Relaxed point defects in ScCu2Al (Fm-3m)

Each is one defect in a periodic cell, named by the atoms that it adds and removes. Nearby atoms may have rearranged, and its site needn't be the most stable one. Unless it was free, the lattice is the bulk crystal's, which may come from another functional.

One Sc vacancy (Al16Cu32Sc15), relaxed in r2SCAN:
63
Lattice="-6.159 6.159 -6.159 6.159 6.159 -6.159 6.159 -6.159 -6.159" pbc="T T T"
Cu 4.512 4.512 -13.707
Al 6.159 3.08 -12.318
Al 3.079 6.159 -12.318
Sc 2.964 2.965 -12.172
Cu 0.972 0.972 -11.346
Cu 4.578 4.579 -10.807
Cu 4.769 1.647 -10.671
Cu 7.669 1.58 -10.738
Cu 1.647 4.77 -10.671
Cu 1.58 7.67 -10.738
Sc 9.353 -0.146 -9.353
Sc 2.964 0.146 -9.353
Sc 0.146 2.965 -9.353
Sc -0.147 9.353 -9.353
Al 6.159 0 -9.238
Al 0 6.159 -9.238
Al 0 0 -9.115
Al 3.199 3.2 -9.118
Sc 6.305 3.195 -9.124
Sc 3.194 6.305 -9.124
Cu 4.512 -1.389 -7.806
Cu 7.806 1.389 -7.806
Cu -1.39 4.512 -7.806
Cu 1.389 7.806 -7.806
Cu 1.58 -1.58 -7.67
Cu 7.739 -1.511 -7.739
Cu 4.578 1.511 -7.739
Cu -1.581 1.58 -7.67
Cu 1.51 4.579 -7.739
Cu -1.511 7.739 -7.739
Cu 4.703 4.703 -7.615
Cu 1.647 1.647 -7.548
Sc 3.194 -3.194 -6.305
Sc -3.195 3.195 -6.305
Al 6.159 -2.956 -6.159
Sc 0 0 -6.159
Al 3.079 0 -6.159
Sc 6.159 0 -6.159
Al 6.159 2.957 -6.159
Al 0 3.08 -6.159
Al -2.957 6.159 -6.159
Sc 0 6.159 -6.159
Al 2.956 6.159 -6.159
Sc 3.194 3.195 -6.013
Cu 5.186 5.187 -5.187
Cu 1.647 -1.647 -4.77
Cu -1.647 1.647 -4.77
Cu 4.703 -4.703 -4.703
Cu -4.704 4.703 -4.703
Cu 4.578 -1.511 -4.579
Cu 1.58 1.58 -4.648
Cu -1.511 4.579 -4.579
Cu 4.512 1.389 -4.512
Cu 1.389 4.512 -4.512
Al 3.199 -3.2 -3.2
Al 0 0 -3.202
Al -3.2 3.2 -3.2
Sc 2.964 -0.146 -2.965
Sc -0.147 2.965 -2.965
Al 2.959 2.959 -2.959
Cu 1.455 1.456 -1.456
Cu 0.972 -0.972 -0.972
Cu -0.973 0.972 -0.972

One Cu vacancy (Al16Cu31Sc16), relaxed in r2SCAN:
63
Lattice="-6.159 6.159 -6.159 6.159 6.159 -6.159 6.159 -6.159 -6.159" pbc="T T T"
Sc 6.148 3.092 -15.387
Sc 3.092 6.148 -15.387
Al 6.094 6.094 -15.332
Cu 4.604 1.608 -13.843
Cu 4.522 4.522 -13.76
Cu 1.608 4.604 -13.843
Al 9.225 0.001 -12.317
Al 6.173 3.078 -12.317
Sc 6.148 6.148 -12.33
Al 3.078 6.173 -12.317
Al 0.001 9.225 -12.317
Sc 0.12 0.12 -12.198
Sc 2.959 2.959 -12.198
Cu 4.676 1.54 -10.778
Cu 7.699 1.54 -10.778
Cu 10.721 1.54 -10.778
Cu 4.604 4.604 -10.847
Cu 1.54 4.676 -10.778
Cu 1.54 7.699 -10.778
Cu 1.54 10.721 -10.778
Cu 4.604 -1.525 -10.71
Cu -1.525 4.604 -10.71
Sc 2.959 0.12 -9.359
Sc 0.12 2.959 -9.359
Sc 6.148 -3.069 -9.226
Al 6.173 0.001 -9.24
Al 3.145 3.145 -9.173
Sc 6.147 3.09 -9.228
Al 9.225 3.078 -9.24
Sc -3.069 6.148 -9.226
Sc 3.09 6.147 -9.228
Al 0.001 6.173 -9.24
Al 3.078 9.225 -9.24
Cu 4.522 -1.442 -7.796
Cu -1.442 4.522 -7.796
Cu 1.608 -1.525 -7.714
Cu 4.604 1.471 -7.714
Cu 7.699 1.54 -7.699
Cu -1.525 1.608 -7.714
Cu 1.471 4.604 -7.714
Cu 7.63 4.634 -7.684
Cu 4.634 7.63 -7.684
Cu 1.54 7.699 -7.699
Cu 1.54 1.54 -7.642
Cu 4.717 4.717 -7.601
Sc 3.092 -3.069 -6.17
Al 6.094 -3.014 -6.224
Sc 6.148 -0.012 -6.17
Sc -3.069 3.092 -6.17
Sc 3.09 3.09 -6.171
Al -3.014 6.094 -6.224
Sc -0.012 6.148 -6.17
Al 3.078 0.001 -6.145
Al 0.001 3.078 -6.145
Cu 4.634 4.634 -4.688
Cu 1.54 -1.54 -4.619
Cu -1.54 1.54 -4.619
Cu 1.54 1.54 -4.619
Cu 4.619 1.54 -4.619
Cu 1.54 4.619 -4.619
Al 0.001 0.001 -3.093
Al 3.078 3.078 -3.093
Cu 1.54 1.54 -1.596

One Al vacancy (Al15Cu32Sc16), relaxed in r2SCAN:
63
Lattice="-6.159 6.159 -6.159 6.159 6.159 -6.159 6.159 -6.159 -6.159" pbc="T T T"
Al 6.085 6.085 -15.477
Al 3.077 3.077 -15.38
Cu 4.606 1.544 -13.857
Cu 1.544 4.606 -13.857
Cu 7.706 4.557 -13.865
Cu 4.557 7.706 -13.865
Cu 1.547 1.547 -13.842
Cu 4.64 4.64 -13.784
Sc 6.134 0.003 -12.293
Al 9.232 0.014 -12.312
Sc 3.101 3.101 -12.261
Al 6.162 3.063 -12.321
Sc 0.003 6.134 -12.293
Al 3.063 6.162 -12.321
Al 0.014 9.232 -12.312
Cu 1.529 1.529 -10.864
Cu 4.782 4.782 -10.94
Cu 1.606 -1.52 -10.756
Cu 7.698 1.544 -10.765
Cu -1.52 1.606 -10.756
Cu 7.625 4.64 -10.799
Cu 4.64 7.625 -10.799
Cu 1.544 7.698 -10.765
Cu 4.506 -1.431 -10.665
Cu 4.576 1.461 -10.734
Cu -1.431 4.506 -10.665
Cu 1.461 4.575 -10.734
Sc 6.103 3.101 -9.259
Cu 3.163 3.162 -9.321
Sc 3.101 6.103 -9.259
Al 6.173 -0.006 -9.232
Sc 9.247 -0.016 -9.246
Al 9.221 3.077 -9.236
Al -0.006 6.173 -9.232
Sc -0.016 9.247 -9.246
Al 3.077 9.221 -9.236
Sc 2.941 0.162 -9.1
Sc 0.162 2.941 -9.1
Cu 4.598 -1.52 -7.765
Cu -1.52 4.598 -7.765
Cu 4.705 1.529 -7.688
Cu 7.683 1.547 -7.706
Cu 7.698 4.606 -7.703
Cu 1.529 4.705 -7.688
Cu 1.547 7.683 -7.706
Cu 4.606 7.698 -7.703
Cu 4.576 4.575 -7.62
Sc 0.154 0.154 -6.313
Sc 2.941 2.941 -6.321
Al 6.153 -3.086 -6.173
Sc 6.134 6.134 -6.162
Al -3.086 6.153 -6.173
Sc 3.087 -3.071 -6.143
Al 3.159 -0.074 -6.085
Sc -3.071 3.087 -6.143
Al -0.074 3.159 -6.085
Cu 4.506 4.506 -4.728
Cu 1.547 1.547 -4.557
Cu 4.598 1.606 -4.638
Cu 1.606 4.598 -4.638
Al 0.003 0.003 -3.063
Sc 3.087 -0.016 -3.088
Sc -0.016 3.087 -3.088
